Relaxed structures: Fd-3m ZnGa2O4(100) on I-4 Cu2ZnGeTe4(001)

2 cells of ZnGa2O4(100) on 2 of Cu2ZnGeTe4(001), with [001] along [110]; the film is strained by +1.8% and +1.8% in the plane and −2.2% along its normal. The learned potential PET-MAD placed the film on the substrate, for up to three pairs of terminations. DFT then relaxed up to 6 Å on each side of the interface, with the rest of the substrate held and the rest of the film rigid, and the same atoms of each slab alone.

The strained slab of Fd-3m ZnGa2O4(100) alone (36 Ga, 72 O and 18 Zn atoms), relaxed in r2SCAN+rVV10:
126
Lattice="5.9938 5.9938 0 -5.9938 5.9938 0 0 0 32" pbc="T T F"
O -2.031 4.369 6.518
O -1.599 7.557 6.747
O -0.599 10.624 6.713
O 1.385 8.094 6.856
Ga -0.482 8.861 6.949
Ga -3.203 3.222 6.972
Zn -1.701 5.923 7.573
Zn 4.374 5.502 7.966
O 0.072 2.997 8.816
O 2.63 3.083 8.842
O 2.735 6.003 8.845
Ga 1.337 7.514 8.789
O -3.399 6.027 8.918
O 0.084 5.968 8.868
O 0.026 9.041 8.926
O 2.658 9.108 8.882
O 0.015 0.082 9.027
Ga 1.385 1.626 9.001
Ga 1.311 4.436 8.993
Ga 1.253 10.538 9.088
Zn -1.569 3.067 9.852
Zn -1.725 9.023 9.886
O 1.376 7.369 10.787
O 1.381 1.396 10.929
O 1.362 4.737 10.902
Ga -3.125 6.043 10.915
Ga -0.14 6.062 10.886
Ga 2.863 6.063 10.898
O -4.642 4.722 10.965
O -1.629 4.719 10.971
O 4.343 4.724 10.978
Ga 5.843 6.099 10.961
O -1.636 7.379 10.971
O 4.339 7.414 10.985
Zn 1.358 8.995 11.941
Zn 1.359 3.072 11.969
Ga -1.641 4.562 12.949
Ga 4.353 4.562 12.949
O -2.98 6.057 12.882
O -0.299 6.066 12.883
O 3.014 6.057 12.882
O 5.695 6.066 12.883
Ga -1.641 7.559 12.95
Ga 4.353 7.559 12.95
O -2.982 3.059 13.019
O -0.3 3.07 13.02
O 3.012 3.059 13.019
O -0.3 9.064 13.02
Zn -4.636 6.06 13.967
Zn 1.358 6.06 13.967
O -1.637 1.722 14.916
O -1.646 4.404 14.916
O 4.348 4.404 14.916
O -1.637 7.716 14.916
Ga -0.142 3.064 14.986
Ga 2.855 3.063 14.985
Ga -0.142 9.058 14.986
Ga 2.855 9.057 14.985
O 1.361 1.722 15.052
O 1.352 4.403 15.051
O 1.361 7.715 15.052
O 1.352 10.397 15.051
Zn -1.641 6.059 16.002
Zn 4.352 6.059 16.002
Ga 1.356 1.565 17.018
O 0.017 3.06 16.95
O 2.698 3.069 16.951
Ga 1.356 4.562 17.018
Ga 1.356 7.559 17.018
O 0.017 9.054 16.95
O 2.698 9.063 16.951
Ga 1.356 10.556 17.018
O 0.015 0.063 17.088
O -3.297 6.067 17.088
O 0.015 6.056 17.088
O 2.697 6.067 17.088
Zn -1.639 3.063 18.036
Zn -1.639 9.057 18.036
O 1.351 1.407 18.985
O -4.633 4.719 18.985
O 1.36 4.719 18.985
O 1.351 7.4 18.985
O -1.636 4.718 19.121
O 4.358 4.718 19.121
Ga -3.139 6.061 19.054
Ga -0.141 6.06 19.053
Ga 2.855 6.061 19.054
Ga 5.852 6.06 19.053
O -1.645 7.4 19.12
O 4.349 7.4 19.12
Zn 1.281 3.064 20.061
Zn 1.281 9.057 20.061
O -2.983 3.095 21.032
O 3.011 3.095 21.032
O -2.968 6.042 21.017
O 3.025 6.042 21.017
O -0.308 6.056 21.023
O 5.685 6.056 21.023
Ga -1.614 4.561 21.083
Ga 4.38 4.561 21.083
Ga -1.628 7.574 21.08
Ga 4.366 7.574 21.08
O -0.331 3.073 21.215
O -0.331 9.067 21.215
Zn -4.647 5.935 22.079
Zn 1.347 5.935 22.079
Ga 2.723 3.091 22.903
Ga 2.723 9.085 22.903
O -1.775 7.758 23.023
O 4.219 7.758 23.023
O 1.413 1.661 23.088
O -1.738 4.416 23.138
O 4.256 4.416 23.138
O 1.413 7.655 23.088
O 1.314 4.31 23.173
O 1.314 10.303 23.173
Ga -0.195 3.074 23.322
Ga -0.195 9.068 23.322
Zn -2.199 6.097 24.021
Zn 3.794 6.097 24.021
Ga 1.303 1.393 25.011
Ga 1.303 7.387 25.011
O -0.082 2.454 25.116
O -0.082 8.447 25.116
O -3.315 6.448 25.469
O 2.679 6.448 25.469

The interface (16 Cu, 36 Ga, 8 Ge, 72 O, 32 Te and 26 Zn atoms), relaxed in r2SCAN+rVV10:
190
Lattice="5.9938 5.9938 0 -5.9938 5.9938 0 0 0 56" pbc="T T F"
Ge 1.368 9.97 6.934
Te 1.425 7.291 7.044
Te -1.348 10.322 7.244
Te 1.09 2.091 7.259
Te -1.075 3.926 7.27
Cu 3.636 6.529 8.056
Zn 0.06 0.183 8.747
Cu 2.914 8.94 8.678
Cu 2.967 3.017 8.754
Zn -0.08 5.886 8.764
Te -1.522 7.536 10.214
Te 1.458 10.464 10.222
Te -1.576 1.617 10.343
Te 1.525 4.445 10.308
Cu 0 2.997 11.785
Ge -2.997 5.994 11.785
Ge 2.997 5.994 11.785
Cu 0 8.991 11.785
Te 1.432 1.493 13.292
Te -1.432 4.501 13.292
Te 1.432 7.486 13.292
Te -1.432 10.495 13.292
Cu 0 0 14.767
Zn -2.997 2.997 14.767
Zn 2.997 2.997 14.767
Cu 0 5.994 14.767
Te -4.501 4.562 16.242
Te 1.493 4.562 16.242
Te -1.493 7.426 16.242
Te 4.501 7.426 16.242
Ge 0 2.997 17.75
Cu -2.997 5.994 17.75
Cu 2.997 5.994 17.75
Ge 0 8.991 17.75
Te -1.565 4.489 19.257
Te 4.429 4.489 19.257
Te -4.429 7.498 19.257
Te 1.565 7.498 19.257
Zn 0 0 20.732
Cu -2.997 2.997 20.732
Cu 2.997 2.997 20.732
Zn 0 5.994 20.732
Te -1.504 1.565 22.207
Te 1.504 4.429 22.207
Te -1.504 7.559 22.207
Te 1.504 10.423 22.207
Cu 0 2.997 23.715
Ge -2.997 5.994 23.715
Ge 2.997 5.994 23.715
Cu 0 8.991 23.715
Te -1.463 4.453 25.225
Te 1.387 7.48 25.187
Te 1.476 1.54 25.253
Te -1.395 10.505 25.253
Cu -5.8 5.943 26.75
Cu -0.232 6.12 26.674
Zn 3.004 8.88 26.715
Zn -2.93 8.997 26.851
Te 1.575 4.921 28.065
Cu -3.542 5.945 28.131
Te 4.574 7.312 28.249
Te 1.037 9.936 28.191
Te -1.6 7.405 28.438
Ge -0.148 3.372 29.099
O -1.458 4.091 30.188
Ga -3.28 4.632 30.241
O -1.751 9.938 30.459
O 0.94 2.955 30.555
Ga 2.634 3.554 31.013
Zn -0.143 9.612 31.301
O 1.737 9.614 31.44
Zn -0.516 3.585 31.812
O -3.279 5.884 31.767
O 2.487 5.027 32.377
Ga -4.81 6.784 32.513
Ga -1.891 6.854 32.498
O 2.691 7.524 32.538
O -3.362 8.208 32.509
O -0.441 1.872 32.641
O -0.41 5.32 32.613
Ga 4.068 6.33 32.589
Ga 1.164 6.48 32.636
O -0.312 7.89 32.556
O -0.313 11.325 32.564
Zn 2.476 9.351 33.23
Zn 2.579 3.652 33.823
O -4.981 6.599 34.459
O -1.779 6.625 34.454
Ga -0.296 11.071 34.538
Ga -0.475 2.053 34.574
O -1.823 3.576 34.56
Ga -0.499 5.094 34.565
O 0.913 6.545 34.569
O 4.287 6.482 34.561
Ga -0.363 8.082 34.557
O -1.682 9.584 34.644
O 0.98 9.559 34.607
O 0.854 3.585 34.657
Zn -3.386 6.572 35.594
Zn 2.605 6.585 35.592
O -0.405 2.237 36.523
O -0.414 4.919 36.522
O -0.405 8.231 36.523
O -0.414 10.913 36.522
Ga -1.909 3.58 36.59
Ga 1.088 3.579 36.59
Ga -1.909 9.574 36.59
Ga 1.088 9.573 36.59
O -3.412 4.92 36.659
O 2.582 4.92 36.659
O -3.401 8.232 36.66
O 2.593 8.232 36.66
Zn -0.411 0.581 37.607
Zn -0.411 6.575 37.607
O -2.067 3.584 38.556
O 1.245 3.575 38.557
Ga -3.408 5.077 38.625
Ga 2.586 5.077 38.625
Ga -3.407 8.074 38.626
Ga 2.587 8.074 38.626
O -2.067 9.578 38.556
O 1.245 9.569 38.557
O -4.75 6.571 38.693
O -2.068 6.58 38.692
O 1.244 6.571 38.693
O 3.926 6.58 38.692
Zn -0.412 3.58 39.642
Zn -0.412 9.574 39.642
O -3.402 5.234 40.592
O 2.592 5.234 40.592
O -3.411 7.916 40.591
O 2.583 7.916 40.591
O -0.415 1.923 40.728
O -0.404 5.236 40.729
Ga -4.906 6.577 40.658
Ga -1.909 6.576 40.659
Ga 1.088 6.577 40.658
Ga 4.084 6.576 40.659
O -0.415 7.917 40.728
O -0.404 11.229 40.729
Zn -3.408 3.578 41.676
Zn 2.586 3.578 41.676
O -5.064 6.581 42.625
O -1.752 6.572 42.625
O 0.929 6.581 42.625
O 4.242 6.572 42.625
Ga -0.411 2.08 42.694
Ga -0.41 5.077 42.695
Ga -0.411 8.074 42.694
Ga -0.41 11.071 42.695
O -1.753 3.574 42.761
O 0.929 3.583 42.76
O -1.753 9.568 42.761
O 0.929 9.577 42.76
Zn -3.407 6.569 43.669
Zn 2.587 6.569 43.669
O -0.415 2.237 44.668
Ga -1.905 3.593 44.734
Ga 1.09 3.564 44.724
O -3.424 4.915 44.745
O -0.41 4.918 44.668
O 2.57 4.915 44.745
O -3.393 8.228 44.739
O -0.415 8.231 44.668
O 2.6 8.228 44.739
Ga -1.905 9.586 44.734
Ga 1.09 9.557 44.724
O -0.41 10.912 44.668
Zn -0.478 0.586 45.736
Zn -0.478 6.58 45.736
O -2.1 3.594 46.727
O 1.325 3.551 46.688
Ga -3.439 5.109 46.68
Ga 2.555 5.109 46.68
Ga -3.354 8.028 46.663
Ga 2.64 8.028 46.663
O 1.326 9.544 46.688
O -2.1 9.588 46.727
O -2.166 6.533 46.806
O 3.828 6.533 46.806
O -4.751 6.62 46.913
O 1.242 6.62 46.913
Zn -0.373 3.571 47.916
Zn -0.373 9.565 47.916
Ga 0.056 0.54 48.608
Ga 0.056 6.534 48.608
O -0.651 2.048 48.927
O -0.652 8.042 48.927
O 0.308 4.899 49.034
O 0.308 10.893 49.034

The strained slab of Fd-3m ZnGa2O4(100) alone (36 Ga, 72 O and 18 Zn atoms), relaxed in r2SCAN+rVV10:
126
Lattice="5.9938 5.9938 0 -5.9938 5.9938 0 0 0 33.6" pbc="T T F"
O -1.692 4.021 7.277
O -1.724 9.425 7.573
O 1.161 2.596 8.102
Ga -3.152 4.483 8.052
Ga 2.748 3.422 8.421
Zn -0.452 3.522 8.577
Zn -0.303 9.588 8.743
O -3.325 6.119 8.886
O 1.571 9.681 8.948
Ga 1.226 1.254 9.565
O 2.465 4.994 9.588
O -0.468 5.236 9.815
O 2.6 7.505 9.767
O -0.571 1.904 9.883
Ga 1.108 6.401 9.912
Ga 4.036 6.408 9.925
Ga -1.885 6.787 9.857
O -0.316 7.831 9.887
O -0.58 11.198 9.869
O -3.171 8.238 10.042
Zn 2.457 9.214 10.698
Zn 2.584 3.782 11.183
O -5.028 6.618 11.629
Ga -0.477 2.03 11.84
Ga -0.524 5.025 11.822
O -1.787 6.536 11.775
O 0.897 6.483 11.839
Ga -0.313 11.075 11.779
O -1.86 3.536 11.865
O 0.831 3.574 11.932
O 4.239 6.509 11.874
Ga -0.398 8.043 11.869
O 0.944 9.529 11.917
O -1.687 9.575 11.97
Zn -3.472 6.557 12.838
Zn 2.568 6.566 12.908
O -0.428 2.22 13.811
O -0.438 4.901 13.811
O -0.428 8.213 13.811
O -0.438 10.895 13.811
Ga -1.933 3.562 13.878
Ga 1.064 3.562 13.879
O -3.435 4.903 13.948
O 2.559 4.903 13.948
O -3.425 8.214 13.948
O 2.569 8.214 13.948
Ga -1.933 9.556 13.878
Ga 1.064 9.555 13.879
Zn -0.434 0.563 14.896
Zn -0.434 6.557 14.896
O -2.091 3.567 15.845
O 1.222 3.557 15.845
O -2.091 9.56 15.845
O 1.222 9.551 15.845
Ga -3.431 5.059 15.914
Ga 2.563 5.059 15.914
Ga -3.43 8.056 15.915
Ga 2.564 8.056 15.915
O -4.773 6.553 15.981
O -2.091 6.563 15.98
O 1.221 6.553 15.981
O 3.903 6.563 15.98
Zn -0.435 3.562 16.93
Zn -0.435 9.556 16.93
O -3.425 5.216 17.88
O 2.569 5.216 17.88
Ga -4.929 6.559 17.947
Ga -1.933 6.558 17.947
Ga 1.064 6.559 17.947
Ga 4.061 6.558 17.947
O -3.435 7.898 17.879
O 2.559 7.898 17.879
O -0.438 1.906 18.017
O -0.428 5.218 18.017
O -0.438 7.899 18.017
O -0.428 11.211 18.017
Zn -3.431 3.56 18.965
Zn 2.563 3.56 18.965
O -5.088 6.563 19.914
O -1.775 6.554 19.914
O 0.906 6.563 19.914
O 4.219 6.554 19.914
Ga -0.434 2.062 19.982
O 0.906 3.566 20.049
Ga -0.433 5.059 19.983
Ga -0.434 8.056 19.982
O 0.906 9.559 20.049
Ga -0.433 11.053 19.983
O -1.776 3.557 20.05
O -1.776 9.55 20.05
Zn -3.431 6.551 20.957
Zn 2.563 6.551 20.957
O -0.438 2.22 21.956
Ga 1.067 3.546 22.012
Ga -1.929 3.575 22.022
O -3.447 4.897 22.034
O -0.433 4.9 21.957
O 2.547 4.897 22.034
O -3.417 8.21 22.028
O -0.438 8.213 21.956
O 2.577 8.21 22.028
Ga 1.067 9.54 22.012
Ga -1.929 9.569 22.022
O -0.433 10.894 21.957
Zn -0.501 0.568 23.025
Zn -0.501 6.562 23.025
O 1.302 3.533 23.977
O -2.123 3.576 24.016
Ga -3.462 5.091 23.968
Ga 2.531 5.091 23.968
Ga -3.377 8.01 23.951
Ga 2.616 8.01 23.951
O 1.302 9.527 23.977
O -2.123 9.57 24.016
O -2.189 6.515 24.095
O 3.804 6.515 24.095
O -4.775 6.602 24.202
O 1.219 6.602 24.202
Zn -0.397 3.554 25.205
Zn -0.397 9.547 25.205
Ga 0.032 0.522 25.897
Ga 0.033 6.516 25.897
O -0.675 2.03 26.216
O -0.675 8.024 26.216
O 0.284 4.881 26.322
O 0.284 10.875 26.322
